Relaxed structures from a DFT study of AsH3 adsorbed on bare Rh(111)

They can include metastable forms and reference structures, such as a clean host or a free molecule. Learned potentials proposed many of the starting structures, and made any amorphous part.

A slab (AsH3Rh64), relaxed in r2SCAN+rVV10 with the first 32 atoms held:
68
Lattice="10.7142 0 0 -5.3571 9.2788 0 0 0 23" pbc="T T F"
Rh 0 1.546 5
Rh 2.679 1.546 5
Rh 5.357 1.546 5
Rh 8.036 1.546 5
Rh -1.339 3.866 5
Rh 1.339 3.866 5
Rh 4.018 3.866 5
Rh 6.696 3.866 5
Rh -2.679 6.186 5
Rh 0 6.186 5
Rh 2.679 6.186 5
Rh 5.357 6.186 5
Rh -4.018 8.506 5
Rh -1.339 8.506 5
Rh 1.339 8.506 5
Rh 4.018 8.506 5
Rh 1.339 0.773 7.187
Rh 4.018 0.773 7.187
Rh 6.696 0.773 7.187
Rh 9.375 0.773 7.187
Rh 0 3.093 7.187
Rh 2.679 3.093 7.187
Rh 5.357 3.093 7.187
Rh 8.036 3.093 7.187
Rh -1.339 5.413 7.187
Rh 1.339 5.413 7.187
Rh 4.018 5.413 7.187
Rh 6.696 5.413 7.187
Rh -2.679 7.732 7.187
Rh 0 7.732 7.187
Rh 2.679 7.732 7.187
Rh 5.357 7.732 7.187
Rh 5.366 0.002 9.346
Rh 10.701 0.002 9.344
Rh 1.327 2.316 9.333
Rh 4.027 2.315 9.333
Rh 6.7 2.312 9.345
Rh 9.369 2.311 9.348
Rh -0.007 4.644 9.329
Rh 5.359 4.644 9.33
Rh 8.032 4.637 9.342
Rh 2.677 4.653 9.333
Rh -1.339 6.964 9.342
Rh 1.345 6.969 9.348
Rh 4.01 6.97 9.344
Rh 6.692 6.962 9.337
Rh -2.681 9.276 9.33
Rh 8.033 0.002 9.354
Rh 0.031 1.569 11.491
Rh 2.67 1.557 11.48
Rh 5.307 1.575 11.491
Rh -1.317 3.89 11.511
Rh 1.338 3.868 11.476
Rh 4.006 3.869 11.48
Rh 6.658 3.894 11.514
Rh 2.674 6.148 11.491
Rh -2.684 6.19 11.493
Rh -0.008 6.157 11.51
Rh 5.36 6.161 11.512
Rh -3.995 8.517 11.512
Rh -1.383 8.526 11.514
Rh 8.026 1.576 11.599
Rh 1.311 8.501 11.597
Rh 4.032 8.497 11.602
H 8.028 3.138 12.511
H -0.048 7.718 12.506
H 5.37 7.727 12.522
As 8.027 0.006 13.365

A slab (AsH3Rh64), relaxed in rev-vdW-DF2 with the first 32 atoms held:
68
Lattice="10.7806 0 0 -5.3903 9.3363 0 0 0 23.1426" pbc="T T F"
Rh 0 1.556 5.031
Rh 2.696 1.556 5.031
Rh 5.39 1.556 5.031
Rh 8.086 1.556 5.031
Rh -1.347 3.89 5.031
Rh 1.347 3.89 5.031
Rh 4.043 3.89 5.031
Rh 6.737 3.89 5.031
Rh -2.696 6.224 5.031
Rh 0 6.224 5.031
Rh 2.696 6.224 5.031
Rh 5.39 6.224 5.031
Rh -4.043 8.559 5.031
Rh -1.347 8.559 5.031
Rh 1.347 8.559 5.031
Rh 4.043 8.559 5.031
Rh 1.347 0.778 7.232
Rh 4.043 0.778 7.232
Rh 6.737 0.778 7.232
Rh 9.433 0.778 7.232
Rh 0 3.112 7.232
Rh 2.696 3.112 7.232
Rh 5.39 3.112 7.232
Rh 8.086 3.112 7.232
Rh -1.347 5.447 7.232
Rh 1.347 5.447 7.232
Rh 4.043 5.447 7.232
Rh 6.738 5.447 7.232
Rh -2.696 7.78 7.232
Rh 0 7.78 7.232
Rh 2.696 7.78 7.232
Rh 5.39 7.78 7.232
Rh 2.694 -0.001 9.397
Rh 5.385 -0.001 9.396
Rh 8.077 -0.001 9.397
Rh 10.775 0.003 9.397
Rh -1.352 2.342 9.397
Rh 1.34 2.342 9.398
Rh 4.037 2.337 9.396
Rh 6.732 2.338 9.396
Rh -2.697 4.673 9.395
Rh -0.005 4.68 9.411
Rh 2.686 4.673 9.395
Rh 5.384 4.671 9.396
Rh -4.043 7.004 9.397
Rh -1.347 7.002 9.411
Rh 1.335 7.002 9.411
Rh 4.032 7.005 9.398
Rh -0.009 1.558 11.563
Rh 2.686 1.562 11.562
Rh 5.382 1.564 11.563
Rh 8.076 1.56 11.563
Rh -1.364 3.882 11.558
Rh 1.349 3.88 11.563
Rh 4.036 3.894 11.563
Rh 6.727 3.893 11.562
Rh -2.723 6.229 11.564
Rh 2.705 6.229 11.56
Rh 5.383 6.229 11.562
Rh -4.055 8.566 11.564
Rh -1.366 8.581 11.561
Rh 1.346 8.576 11.561
Rh 4.037 8.565 11.564
Rh -0.007 6.229 11.672
As -0.033 6.246 14.038
H -0.852 5.198 14.778
H 1.277 6.072 14.793
H -0.544 7.479 14.769

A slab (AsH3Rh64), relaxed in vdW-DF2 with the first 32 atoms held:
68
Lattice="11.1738 0 0 -5.5869 9.6768 0 0 0 23.9867" pbc="T T F"
Rh 0 1.612 5.214
Rh 2.794 1.612 5.214
Rh 5.587 1.612 5.214
Rh 8.381 1.612 5.214
Rh -1.396 4.032 5.214
Rh 1.396 4.032 5.214
Rh 4.19 4.032 5.214
Rh 6.983 4.032 5.214
Rh -2.794 6.451 5.214
Rh 0 6.451 5.214
Rh 2.794 6.451 5.214
Rh 5.587 6.451 5.214
Rh -4.19 8.871 5.214
Rh -1.396 8.871 5.214
Rh 1.396 8.871 5.214
Rh 4.19 8.871 5.214
Rh 1.396 0.806 7.495
Rh 4.19 0.806 7.495
Rh 6.983 0.806 7.495
Rh 9.777 0.806 7.495
Rh 0 3.226 7.495
Rh 2.794 3.226 7.495
Rh 5.587 3.226 7.495
Rh 8.381 3.226 7.495
Rh -1.396 5.645 7.495
Rh 1.396 5.645 7.495
Rh 4.19 5.645 7.495
Rh 6.983 5.645 7.495
Rh -2.794 8.064 7.495
Rh 0 8.064 7.495
Rh 2.794 8.064 7.495
Rh 5.587 8.064 7.495
Rh 11.169 0.003 9.735
Rh -1.4 2.428 9.735
Rh 1.388 2.428 9.735
Rh 4.184 2.422 9.734
Rh 6.978 2.422 9.734
Rh -2.794 4.844 9.732
Rh 2.784 4.844 9.731
Rh 5.582 4.842 9.734
Rh -4.189 7.26 9.734
Rh 4.179 7.26 9.736
Rh -2.794 9.675 9.734
Rh -0.005 9.675 9.732
Rh 2.784 9.675 9.735
Rh -0.005 4.855 9.758
Rh -1.392 7.255 9.758
Rh 1.38 7.254 9.758
Rh -0.008 1.614 11.982
Rh 2.785 1.619 11.982
Rh 5.579 1.621 11.982
Rh 8.371 1.617 11.985
Rh -1.415 4.02 11.974
Rh 1.401 4.018 11.98
Rh 4.185 4.035 11.982
Rh 6.973 4.035 11.982
Rh -2.825 6.455 11.98
Rh 2.808 6.455 11.977
Rh 5.58 6.456 11.982
Rh -4.203 8.878 11.983
Rh -1.417 8.896 11.977
Rh 1.397 8.892 11.976
Rh 4.185 8.877 11.982
Rh -0.008 6.455 12.15
As -0.02 6.462 14.606
H -0.898 5.469 15.363
H 1.276 6.201 15.37
H -0.445 7.718 15.363

A slab (AsH3Rh64), relaxed in RPBE with the first 32 atoms held:
68
Lattice="10.8985 0 0 -5.4492 9.4384 0 0 0 23.3956" pbc="T T F"
Rh 0 1.573 5.086
Rh 2.725 1.573 5.086
Rh 5.449 1.573 5.086
Rh 8.174 1.573 5.086
Rh -1.362 3.933 5.086
Rh 1.362 3.933 5.086
Rh 4.087 3.933 5.086
Rh 6.811 3.933 5.086
Rh -2.725 6.292 5.086
Rh 0 6.292 5.086
Rh 2.725 6.292 5.086
Rh 5.449 6.292 5.086
Rh -4.087 8.652 5.086
Rh -1.362 8.652 5.086
Rh 1.362 8.652 5.086
Rh 4.087 8.652 5.086
Rh 1.362 0.786 7.311
Rh 4.087 0.786 7.311
Rh 6.811 0.786 7.311
Rh 9.536 0.786 7.311
Rh 0 3.146 7.311
Rh 2.725 3.146 7.311
Rh 5.449 3.146 7.311
Rh 8.174 3.146 7.311
Rh -1.362 5.506 7.311
Rh 1.362 5.506 7.311
Rh 4.087 5.506 7.311
Rh 6.811 5.506 7.311
Rh -2.725 7.865 7.311
Rh 0 7.865 7.311
Rh 2.725 7.865 7.311
Rh 5.449 7.865 7.311
Rh 10.893 0.003 9.495
Rh -1.367 2.369 9.497
Rh 1.354 2.369 9.497
Rh 4.081 2.363 9.495
Rh 6.805 2.363 9.495
Rh -2.727 4.724 9.494
Rh -0.005 4.734 9.515
Rh 2.714 4.725 9.493
Rh 5.443 4.723 9.495
Rh -4.086 7.081 9.496
Rh -1.361 7.077 9.515
Rh 1.347 7.077 9.515
Rh 4.075 7.081 9.498
Rh -2.726 9.437 9.496
Rh -0.005 9.437 9.495
Rh 2.715 9.437 9.497
Rh -0.009 1.575 11.684
Rh 2.715 1.579 11.683
Rh 5.44 1.582 11.684
Rh 8.164 1.578 11.684
Rh -1.38 3.924 11.679
Rh 1.364 3.922 11.684
Rh 4.08 3.937 11.684
Rh 6.8 3.936 11.683
Rh -2.754 6.297 11.684
Rh 2.735 6.296 11.682
Rh 5.441 6.297 11.683
Rh -4.1 8.66 11.685
Rh -1.382 8.675 11.682
Rh 1.361 8.671 11.681
Rh 4.081 8.659 11.684
Rh -0.008 6.297 11.839
As -0.023 6.306 14.227
H -0.965 5.377 14.984
H 1.248 5.963 14.995
H -0.366 7.585 14.982

A slab (AsH3Rh64), relaxed in rev-vdW-DF2 with the first 32 atoms held:
68
Lattice="10.7806 0 0 -5.3903 9.3363 0 0 0 23.1426" pbc="T T F"
Rh 0 1.556 5.031
Rh 2.696 1.556 5.031
Rh 5.39 1.556 5.031
Rh 8.086 1.556 5.031
Rh -1.347 3.89 5.031
Rh 1.347 3.89 5.031
Rh 4.043 3.89 5.031
Rh 6.737 3.89 5.031
Rh -2.696 6.224 5.031
Rh 0 6.224 5.031
Rh 2.696 6.224 5.031
Rh 5.39 6.224 5.031
Rh -4.043 8.559 5.031
Rh -1.347 8.559 5.031
Rh 1.347 8.559 5.031
Rh 4.043 8.559 5.031
Rh 1.347 0.778 7.232
Rh 4.043 0.778 7.232
Rh 6.737 0.778 7.232
Rh 9.433 0.778 7.232
Rh 0 3.112 7.232
Rh 2.696 3.112 7.232
Rh 5.39 3.112 7.232
Rh 8.086 3.112 7.232
Rh -1.347 5.447 7.232
Rh 1.347 5.447 7.232
Rh 4.043 5.447 7.232
Rh 6.738 5.447 7.232
Rh -2.696 7.78 7.232
Rh 0 7.78 7.232
Rh 2.696 7.78 7.232
Rh 5.39 7.78 7.232
Rh 5.397 0.003 9.406
Rh 8.081 0.003 9.411
Rh 10.767 0.003 9.404
Rh 1.335 2.332 9.392
Rh 4.049 2.33 9.392
Rh 6.739 2.327 9.406
Rh 9.427 2.326 9.408
Rh -0.008 4.673 9.39
Rh 2.691 4.68 9.392
Rh 5.39 4.673 9.391
Rh 8.081 4.668 9.401
Rh -1.349 7.007 9.401
Rh 1.351 7.012 9.408
Rh 4.034 7.013 9.405
Rh 6.732 7.005 9.397
Rh -2.699 9.335 9.391
Rh 1.343 3.893 11.549
Rh 0.03 1.579 11.564
Rh 2.687 1.565 11.553
Rh 5.341 1.584 11.565
Rh -1.327 3.912 11.582
Rh 4.03 3.893 11.553
Rh 6.7 3.917 11.585
Rh -2.702 6.228 11.565
Rh -0.009 6.196 11.582
Rh 2.69 6.187 11.564
Rh 5.391 6.2 11.584
Rh -4.021 8.57 11.584
Rh -1.39 8.578 11.585
Rh 8.076 1.585 11.663
Rh 1.318 8.552 11.663
Rh 4.057 8.55 11.666
H 8.072 3.16 12.588
H -0.048 7.768 12.588
H 5.4 7.774 12.6
As 8.077 0.005 13.451

A slab (AsH3Rh64), relaxed in vdW-DF2 with the first 32 atoms held:
68
Lattice="11.1738 0 0 -5.5869 9.6768 0 0 0 23.9867" pbc="T T F"
Rh 0 1.612 5.214
Rh 2.794 1.612 5.214
Rh 5.587 1.612 5.214
Rh 8.381 1.612 5.214
Rh -1.396 4.032 5.214
Rh 1.396 4.032 5.214
Rh 4.19 4.032 5.214
Rh 6.983 4.032 5.214
Rh -2.794 6.451 5.214
Rh 0 6.451 5.214
Rh 2.794 6.451 5.214
Rh 5.587 6.451 5.214
Rh -4.19 8.871 5.214
Rh -1.396 8.871 5.214
Rh 1.396 8.871 5.214
Rh 4.19 8.871 5.214
Rh 1.396 0.806 7.495
Rh 4.19 0.806 7.495
Rh 6.983 0.806 7.495
Rh 9.777 0.806 7.495
Rh 0 3.226 7.495
Rh 2.794 3.226 7.495
Rh 5.587 3.226 7.495
Rh 8.381 3.226 7.495
Rh -1.396 5.645 7.495
Rh 1.396 5.645 7.495
Rh 4.19 5.645 7.495
Rh 6.983 5.645 7.495
Rh -2.794 8.064 7.495
Rh 0 8.064 7.495
Rh 2.794 8.064 7.495
Rh 5.587 8.064 7.495
Rh 5.595 0.003 9.748
Rh 11.154 0.003 9.745
Rh 1.382 2.417 9.728
Rh 4.196 2.415 9.727
Rh 6.985 2.41 9.747
Rh 9.768 2.409 9.748
Rh -0.011 4.844 9.728
Rh 5.586 4.844 9.73
Rh 8.374 4.836 9.74
Rh 2.788 4.852 9.728
Rh -1.398 7.264 9.74
Rh 1.401 7.271 9.749
Rh 4.177 7.272 9.745
Rh 6.975 7.262 9.735
Rh -2.799 9.674 9.73
Rh 8.374 0.003 9.758
Rh 0.035 1.641 11.977
Rh 2.783 1.624 11.97
Rh 5.527 1.647 11.979
Rh 1.389 4.036 11.967
Rh 4.175 4.035 11.97
Rh -1.369 4.057 12.007
Rh 6.934 4.063 12.013
Rh -0.008 6.415 12.007
Rh 2.787 6.406 11.977
Rh 5.586 6.419 12.008
Rh -2.803 6.456 11.981
Rh -4.163 8.886 12.008
Rh -1.449 8.897 12.013
Rh 8.369 1.641 12.116
Rh 1.366 8.865 12.116
Rh 4.201 8.864 12.125
H 8.363 3.293 12.971
H -0.068 8.045 12.971
H 5.602 8.056 12.988
As 8.365 0.008 13.928

A slab (AsH3Rh64), relaxed in RPBE with the first 32 atoms held:
68
Lattice="10.8985 0 0 -5.4492 9.4384 0 0 0 23.3956" pbc="T T F"
Rh 0 1.573 5.086
Rh 2.725 1.573 5.086
Rh 5.449 1.573 5.086
Rh 8.174 1.573 5.086
Rh -1.362 3.933 5.086
Rh 1.362 3.933 5.086
Rh 4.087 3.933 5.086
Rh 6.811 3.933 5.086
Rh -2.725 6.292 5.086
Rh 0 6.292 5.086
Rh 2.725 6.292 5.086
Rh 5.449 6.292 5.086
Rh -4.087 8.652 5.086
Rh -1.362 8.652 5.086
Rh 1.362 8.652 5.086
Rh 4.087 8.652 5.086
Rh 1.362 0.786 7.311
Rh 4.087 0.786 7.311
Rh 6.811 0.786 7.311
Rh 9.536 0.786 7.311
Rh 0 3.146 7.311
Rh 2.725 3.146 7.311
Rh 5.449 3.146 7.311
Rh 8.174 3.146 7.311
Rh -1.362 5.506 7.311
Rh 1.362 5.506 7.311
Rh 4.087 5.506 7.311
Rh 6.811 5.506 7.311
Rh -2.725 7.865 7.311
Rh 0 7.865 7.311
Rh 2.725 7.865 7.311
Rh 5.449 7.865 7.311
Rh 5.456 0.003 9.505
Rh 8.169 0.003 9.512
Rh 10.884 0.003 9.503
Rh 1.349 2.357 9.491
Rh 4.094 2.356 9.491
Rh 6.813 2.352 9.505
Rh 9.53 2.351 9.507
Rh -0.009 4.724 9.488
Rh 2.72 4.732 9.491
Rh 5.449 4.724 9.49
Rh 8.169 4.718 9.498
Rh -1.364 7.083 9.499
Rh 1.367 7.089 9.507
Rh 4.077 7.09 9.503
Rh 6.806 7.082 9.495
Rh -2.729 9.436 9.489
Rh 0.032 1.597 11.685
Rh 2.716 1.582 11.672
Rh 5.397 1.603 11.687
Rh 1.357 3.936 11.669
Rh 4.074 3.936 11.673
Rh -1.345 3.955 11.705
Rh 6.775 3.96 11.709
Rh -2.732 6.297 11.687
Rh -0.01 6.266 11.705
Rh 2.72 6.252 11.686
Rh 5.45 6.269 11.707
Rh -4.067 8.662 11.707
Rh -1.404 8.67 11.709
Rh 8.164 1.603 11.8
Rh 1.331 8.645 11.8
Rh 4.101 8.643 11.804
H 8.16 3.196 12.694
H -0.05 7.852 12.694
H 5.461 7.858 12.706
As 8.164 0.006 13.585
